Relaxed surfaces of Cs3I2Au (Amm2)

Miller indices refer to the conventional cell with roughly a = 4.5 Å, b = 4.5 Å, c = 27.3 Å. A slab's termination, or an adsorbate's site, needn't be the most stable one. Unless it was free, the lattice is the bulk crystal's, which may come from another functional.

A (100) slab (6 Au, 18 Cs and 12 I atoms), relaxed in r2SCAN+rVV10 with the first 18 atoms held:
36
Lattice="9.0846 0 0 -2.2712 13.4356 0 0 0 29.9837" pbc="T T F"
I 2.271 2.199 12.725
I 6.813 2.199 12.725
Au 2.271 6.298 12.725
Au 6.813 6.298 12.725
I 0 11.089 12.725
I 4.542 11.089 12.725
Cs 0 0.003 14.992
Cs 4.542 0.003 14.992
Cs 0 4.526 14.992
Cs 4.542 4.526 14.992
Cs 2.271 8.953 14.992
Cs 6.813 8.953 14.992
I 2.271 2.199 17.259
I 6.813 2.199 17.259
Au 2.271 6.298 17.259
Au 6.813 6.298 17.259
I 0 11.089 17.259
I 4.542 11.089 17.259
I -0.103 11.231 8.423
I 6.799 2.218 8.453
Au 2.319 6.217 8.803
Cs 4.509 0.022 10.397
Cs 9.064 0.048 10.443
Cs 6.875 8.915 10.363
Cs 2.233 9.069 10.408
Cs -0.027 4.471 10.535
Cs 4.591 4.463 10.57
Cs 0.049 4.463 19.414
Cs 4.516 4.471 19.448
Cs 4.522 0.048 19.541
Cs 9.051 0.022 19.586
Cs 2.333 8.915 19.621
Cs 6.776 9.069 19.576
Au 6.861 6.217 21.18
I 2.257 2.218 21.531
I 4.44 11.231 21.561

A (100) slab (6 Au, 18 Cs and 12 I atoms), relaxed in r2SCAN+rVV10 with the first 18 atoms held:
36
Lattice="9.0846 0 0 -2.2712 13.4356 0 0 0 29.9837" pbc="T T F"
Cs 0 0.003 12.725
Cs 4.542 0.003 12.725
Cs 0 4.526 12.725
Cs 4.542 4.526 12.725
Cs 2.271 8.953 12.725
Cs 6.813 8.953 12.725
I 2.271 2.199 14.992
I 6.813 2.199 14.992
Au 2.271 6.298 14.992
Au 6.813 6.298 14.992
I 0 11.089 14.992
I 4.542 11.089 14.992
Cs 0 0.003 17.259
Cs 4.542 0.003 17.259
Cs 0 4.526 17.259
Cs 4.542 4.526 17.259
Cs 2.271 8.953 17.259
Cs 6.813 8.953 17.259
Cs 6.534 9.151 8.474
Cs 4.591 0.174 8.667
Cs 1.503 5.736 9.054
I 0.046 11.056 10.322
I 2.255 2.391 10.441
Au 7.339 6.473 10.356
Au 4.507 7.056 10.401
I 6.839 2.372 10.509
I 4.483 11.252 10.531
I 2.297 2.372 19.475
I 6.797 2.391 19.543
I -0.059 11.252 19.452
Au 2.796 6.473 19.628
Au -0.035 7.056 19.582
I 4.588 11.056 19.662
Cs 6.046 5.736 20.93
Cs 0.049 0.174 21.317
Cs 1.992 9.151 21.51

A (100) slab (10 Au, 30 Cs and 20 I atoms), relaxed in r2SCAN+rVV10 with the first 18 atoms held:
60
Lattice="9.0846 0 0 -2.2712 13.4356 0 0 0 39.0529" pbc="T T F"
Cs 0 0.003 17.259
Cs 4.542 0.003 17.259
Cs 0 4.526 17.259
Cs 4.542 4.526 17.259
Cs 2.271 8.953 17.259
Cs 6.813 8.953 17.259
I 2.271 2.199 19.526
I 6.813 2.199 19.526
Au 2.271 6.298 19.526
Au 6.813 6.298 19.526
I 0 11.089 19.526
I 4.542 11.089 19.526
Cs 0 0.003 21.794
Cs 4.542 0.003 21.794
Cs 0 4.526 21.794
Cs 4.542 4.526 21.794
Cs 2.271 8.953 21.794
Cs 6.813 8.953 21.794
Cs 6.529 9.062 8.501
Cs 4.567 0.248 8.656
Cs 1.473 5.682 9.172
I -0.006 11.115 10.24
Au 4.557 6.976 10.417
I 4.446 11.285 10.439
I 6.892 2.408 10.464
Au 7.406 6.481 10.535
I 2.319 2.42 10.563
Cs 0.015 0.025 12.512
Cs 2.233 8.96 12.493
Cs 6.699 9.02 12.739
Cs 4.55 0.041 12.808
Cs 4.707 4.48 12.811
Cs -0.059 4.41 12.98
Au 2.317 6.336 14.91
I -0.007 11.084 14.939
I 2.285 2.186 15.03
Au 6.827 6.326 15.042
I 4.491 11.098 14.986
I 6.832 2.147 15.053
I 2.289 2.147 24
I 6.827 2.186 24.023
Au 2.285 6.326 24.011
Au 6.859 6.336 24.143
I -0.052 11.098 24.067
I 4.535 11.084 24.114
Cs 4.483 4.41 26.073
Cs 0.008 0.041 26.245
Cs 0.165 4.48 26.241
Cs 2.157 9.02 26.314
Cs 4.557 0.025 26.541
Cs 6.776 8.96 26.56
I 6.861 2.42 28.49
Au 2.864 6.481 28.518
I 2.349 2.408 28.588
Au 0.015 6.976 28.636
I -0.096 11.285 28.614
I 4.536 11.115 28.813
Cs 6.015 5.682 29.881
Cs 0.025 0.248 30.397
Cs 1.986 9.062 30.552
